Relaxed structures: Fm-3m NbC(100) on Pm-3m CoGa(110)

9 cells of NbC(100) on 8 of CoGa(110), with [02-1] along [1-11]; the film is strained by +3.5% and −2.4% in the plane and +0.0% along its normal. The learned potential PET-MAD placed the film on the substrate, for up to three pairs of terminations. DFT then relaxed up to 6 Å on each side of the interface, with the rest of the substrate held and the rest of the film rigid, and the same atoms of each slab alone.

The interface (54 C, 48 Co, 48 Ga and 54 Nb atoms), relaxed in r2SCAN+rVV10:
204
Lattice="5.6716 8.0208 0 -5.6716 8.0208 0 0 0 38.4" pbc="T T F"
Ga -1.42 4.011 7.377
Ga 1.416 4.011 7.377
Ga -4.256 8.021 7.377
Ga -1.42 8.021 7.377
Ga 1.416 8.021 7.377
Ga 4.251 8.021 7.377
Ga -1.42 12.032 7.377
Ga 1.416 12.032 7.377
Co -0.001 2.005 7.663
Co -2.837 6.016 7.663
Co -0.001 6.016 7.663
Co 2.835 6.016 7.663
Co -2.837 10.026 7.663
Co -0.001 10.026 7.663
Co 2.835 10.026 7.663
Co -0.001 14.036 7.663
Ga 1.417 2.003 9.551
Co -0.001 4.008 9.586
Co 2.835 4.008 9.586
Ga -1.419 6.014 9.551
Ga 1.417 6.014 9.551
Ga 4.253 6.014 9.551
Co -2.837 8.018 9.586
Co -0.001 8.018 9.586
Co 2.835 8.018 9.586
Co 5.671 8.018 9.586
Ga -1.419 10.024 9.551
Ga 1.417 10.024 9.551
Ga 4.253 10.024 9.551
Co -0.001 12.028 9.586
Co 2.835 12.028 9.586
Ga 1.417 14.035 9.551
Ga -1.418 4.01 11.544
Ga 1.417 4.01 11.544
Ga -4.254 8.021 11.544
Ga -1.418 8.021 11.544
Ga 1.418 8.021 11.544
Ga 4.253 8.021 11.544
Ga -1.418 12.031 11.544
Ga 1.418 12.031 11.544
Co 0.001 2.005 11.566
Co -2.835 6.015 11.566
Co 0.001 6.015 11.566
Co 2.836 6.015 11.566
Co -2.835 10.025 11.566
Co 0.001 10.025 11.566
Co 2.836 10.025 11.566
Co 0.001 14.036 11.566
Ga -1.399 2.007 13.538
Ga 4.254 6.015 13.52
Co 2.825 8.005 13.539
Ga -1.438 10.024 13.539
Ga 1.417 10.026 13.543
Co 0.01 12.046 13.54
Ga 1.419 2.005 13.59
Co -2.81 4.01 13.577
Co -0.002 4.009 13.597
Co 2.806 4.002 13.556
Ga -4.219 6.017 13.562
Ga -1.417 6.015 13.583
Ga 1.382 6.013 13.563
Co -5.642 8.029 13.555
Co -2.833 8.021 13.597
Co -0.026 8.02 13.577
Co 2.835 6.001 15.472
Ga 4.303 8.027 15.51
Co -0.052 10.022 15.471
Co 2.885 10.029 15.472
Ga -1.469 12.024 15.514
Co 0.001 14.05 15.472
Co -0.03 2.032 15.592
Ga 1.415 3.997 15.647
Co -2.778 6.038 15.612
Co -0.057 5.994 15.617
Ga -4.25 8.035 15.646
Ga 1.365 8.012 15.559
Co -2.807 9.999 15.597
Ga 1.469 12.038 15.56
Ga -1.433 4.016 15.745
Ga -1.405 8.016 15.748
Co 2.921 8.025 17.336
Ga 1.415 10.021 17.327
Co -0.086 12.022 17.338
Ga 1.303 14.083 17.447
Ga 1.409 2.009 17.53
Ga 1.54 5.967 17.453
Ga -1.414 14.035 17.527
Co 5.577 8.008 17.69
Ga -1.292 9.962 17.709
Ga 4.126 10.086 17.701
Co -2.742 12.045 17.711
Co 0.117 3.937 17.874
Ga -1.42 6.021 17.854
Co -2.974 8.106 17.893
Co 0.472 7.937 18.082
Co 2.366 12.104 18.076
C 2.965 5.072 19.699
C -0.151 14.953 19.7
C 0.439 3.367 19.796
C -3.295 8.634 19.811
Nb 3.357 7.386 19.931
C 1.04 7.794 19.859
C 3.618 9.578 19.924
C -0.802 10.446 19.931
C 1.775 12.232 19.85
Nb -0.546 12.637 19.929
Nb 0.146 1.158 20.031
Nb 0.775 5.569 20.037
C -1.429 6.002 20.018
Nb -3.635 6.435 20.038
Nb 1.41 10.014 20.02
Nb -3.005 10.842 20.032
Nb -1.686 3.737 20.064
Nb -1.166 8.265 20.064
C 0.149 1.093 22.147
Nb 2.995 5.13 22.136
C 3.301 7.34 22.096
Nb 1.106 7.776 22.138
C 1.408 10.012 22.142
C -3.006 10.909 22.148
Nb 1.709 12.249 22.138
C -0.487 12.684 22.096
Nb -0.182 14.893 22.138
Nb 0.484 3.342 22.177
C -1.742 3.769 22.192
C 0.787 5.56 22.154
Nb -1.427 6.001 22.185
C -3.644 6.443 22.155
C -1.115 8.234 22.192
Nb -3.34 8.659 22.176
Nb 3.62 9.555 22.183
Nb -0.805 10.47 22.183
Nb 0.143 1.103 24.36
C 0.461 3.331 24.381
Nb -1.75 3.771 24.386
C 2.986 5.11 24.37
Nb 0.788 5.549 24.373
C -1.429 6.001 24.41
Nb -3.647 6.452 24.374
Nb 3.306 7.339 24.354
C 1.094 7.783 24.374
Nb -1.108 8.233 24.388
C -3.318 8.671 24.381
C 3.613 9.567 24.398
Nb 1.408 10.011 24.379
C -0.798 10.457 24.399
Nb -3 10.901 24.36
C 1.72 12.24 24.373
Nb -0.491 12.683 24.354
C -0.172 14.913 24.37
C 0.147 1.1 26.606
Nb 0.462 3.328 26.606
C -1.744 3.773 26.606
Nb 2.982 5.11 26.606
C 0.777 5.556 26.606
Nb -1.429 6.001 26.606
C -3.634 6.447 26.606
C 3.298 7.338 26.606
Nb 1.092 7.784 26.606
C -1.114 8.229 26.606
Nb -3.319 8.675 26.606
Nb 3.613 9.566 26.606
C 1.407 10.012 26.606
Nb -0.799 10.457 26.606
C -3.004 10.903 26.606
Nb 1.722 12.24 26.606
C -0.483 12.685 26.606
Nb -0.168 14.913 26.606
Nb 0.146 1.101 28.801
Nb -1.745 3.774 28.801
Nb 0.776 5.557 28.801
Nb -3.635 6.448 28.801
Nb 3.297 7.339 28.801
Nb -1.115 8.23 28.801
Nb 1.406 10.013 28.801
Nb -3.005 10.904 28.801
Nb -0.484 12.686 28.801
C 0.461 3.328 28.859
C 2.982 5.111 28.859
C -1.429 6.002 28.859
C 1.092 7.784 28.859
C -3.32 8.676 28.859
C 3.612 9.567 28.859
C -0.799 10.458 28.859
C 1.722 12.24 28.859
C -0.169 14.914 28.859
Nb 0.462 3.332 30.919
Nb 2.983 5.114 30.919
Nb -1.428 6.005 30.919
Nb 1.092 7.787 30.919
Nb -3.319 8.679 30.919
Nb 3.613 9.57 30.919
Nb -0.798 10.461 30.919
Nb 1.723 12.243 30.919
Nb -0.168 14.917 30.919
C 0.149 1.101 31.128
C -1.742 3.774 31.128
C 0.779 5.556 31.128
C -3.632 6.448 31.128
C 3.3 7.339 31.128
C -1.111 8.23 31.128
C 1.409 10.012 31.128
C -3.002 10.904 31.128
C -0.481 12.686 31.128

The strained slab of Fm-3m NbC(100) alone (54 C and 54 Nb atoms), relaxed in r2SCAN+rVV10:
108
Lattice="5.6716 8.0208 0 -5.6716 8.0208 0 0 0 25.6" pbc="T T F"
C 0.453 3.324 7.19
C 2.974 5.106 7.19
C -1.437 5.997 7.19
C 1.084 7.78 7.19
C -3.328 8.671 7.19
C 3.604 9.562 7.19
C -0.807 10.453 7.19
C 1.714 12.236 7.19
C -0.177 14.909 7.19
Nb 0.139 1.096 7.37
Nb -1.752 3.769 7.37
Nb 0.769 5.552 7.37
Nb -3.643 6.443 7.37
Nb 3.289 7.334 7.37
Nb -1.122 8.225 7.37
Nb 1.399 10.008 7.37
Nb -3.012 10.899 7.37
Nb -0.492 12.681 7.37
C 0.138 1.096 9.435
C -1.752 3.769 9.435
C 0.768 5.552 9.435
C -3.643 6.443 9.435
C 3.289 7.334 9.435
C -1.122 8.225 9.435
C 1.399 10.008 9.435
C -3.013 10.899 9.435
C -0.492 12.681 9.435
Nb 0.454 3.324 9.505
Nb 2.974 5.106 9.505
Nb -1.437 5.997 9.505
Nb 1.084 7.78 9.505
Nb -3.327 8.671 9.505
Nb 3.604 9.562 9.505
Nb -0.807 10.453 9.505
Nb 1.714 12.236 9.505
Nb -0.177 14.909 9.505
Nb 0.138 1.096 11.669
C 0.453 3.324 11.718
Nb -1.752 3.77 11.669
C 2.974 5.106 11.718
Nb 0.768 5.552 11.669
C -1.437 5.997 11.718
Nb -3.643 6.443 11.669
Nb 3.289 7.334 11.669
C 1.083 7.78 11.718
Nb -1.122 8.226 11.669
C -3.328 8.671 11.718
C 3.604 9.562 11.718
Nb 1.399 10.008 11.669
C -0.807 10.453 11.718
Nb -3.012 10.899 11.669
C 1.714 12.236 11.718
Nb -0.493 12.682 11.669
C -0.177 14.909 11.718
C 0.138 1.096 13.923
Nb 0.453 3.324 13.923
C -1.752 3.769 13.923
Nb 2.974 5.106 13.923
C 0.768 5.552 13.923
Nb -1.437 5.997 13.923
C -3.643 6.443 13.923
C 3.289 7.334 13.923
Nb 1.084 7.78 13.923
C -1.122 8.225 13.923
Nb -3.328 8.671 13.923
Nb 3.604 9.562 13.923
C 1.398 10.008 13.923
Nb -0.807 10.453 13.923
C -3.013 10.899 13.923
Nb 1.714 12.236 13.923
C -0.492 12.681 13.923
Nb -0.177 14.909 13.923
Nb 0.137 1.097 16.118
Nb -1.753 3.77 16.118
Nb 0.767 5.553 16.118
Nb -3.644 6.444 16.118
Nb 3.288 7.335 16.118
Nb -1.123 8.226 16.118
Nb 1.398 10.009 16.118
Nb -3.014 10.9 16.118
Nb -0.493 12.682 16.118
C 0.453 3.325 16.177
C 2.974 5.107 16.177
C -1.438 5.998 16.177
C 1.083 7.781 16.177
C -3.328 8.672 16.177
C 3.604 9.563 16.177
C -0.808 10.454 16.177
C 1.713 12.236 16.177
C -0.177 14.91 16.177
Nb 0.454 3.328 18.237
Nb 2.974 5.11 18.237
Nb -1.437 6.001 18.237
Nb 1.084 7.784 18.237
Nb -3.327 8.675 18.237
Nb 3.605 9.566 18.237
Nb -0.807 10.457 18.237
Nb 1.714 12.239 18.237
Nb -0.176 14.913 18.237
C 0.141 1.097 18.445
C -1.75 3.77 18.445
C 0.771 5.553 18.445
C -3.641 6.444 18.445
C 3.291 7.335 18.445
C -1.12 8.226 18.445
C 1.401 10.009 18.445
C -3.01 10.9 18.445
C -0.49 12.682 18.445
